Relaxed crystal structures

In4Se3 (Pnnm), relaxed in r2SCANh:
{"group": "Pnnm", "cell": {"a": 12.471, "b": 15.738, "c": 4.089}, "sites": [["In", "4g", 0.0305, 0.1906, 0], ["In", "4g", 0.1095, 0.4257, 0], ["In", "4g", 0.1452, 0.0397, 0], ["In", "4g", 0.1574, 0.7116, 0], ["Se", "4g", 0.3442, 0.4344, 0], ["Se", "4g", 0.3482, 0.1013, 0], ["Se", "4g", 0.3557, 0.772, 0]]}

In4Se3S (P63mc), relaxed in r2SCAN+rVV10:
{"group": "P6_3mc", "cell": {"a": 3.981, "c": 33.458}, "sites": [["In", "2a", 0, 0, 0], ["In", "2a", 0, 0, 0.0834], ["In", "2b", "1/3", "2/3", 0.2467], ["In", "2b", "1/3", "2/3", 0.3299], ["Se", "2a", 0, 0, 0.2083], ["Se", "2a", 0, 0, 0.3684], ["Se", "2b", "1/3", "2/3", 0.9615], ["S", "2b", "1/3", "2/3", 0.1164]]}

InSe (P63mc), relaxed in r2SCAN+rVV10:
{"group": "P6_3mc", "cell": {"a": 4.018, "c": 33.766}, "sites": [["In", "2a", 0, 0, 0], ["In", "2a", 0, 0, 0.0825], ["In", "2b", "1/3", "2/3", 0.2506], ["In", "2b", "1/3", "2/3", 0.3331], ["Se", "2a", 0, 0, 0.2131], ["Se", "2a", 0, 0, 0.3707], ["Se", "2b", "1/3", "2/3", 0.9624], ["Se", "2b", "1/3", "2/3", 0.12]]}
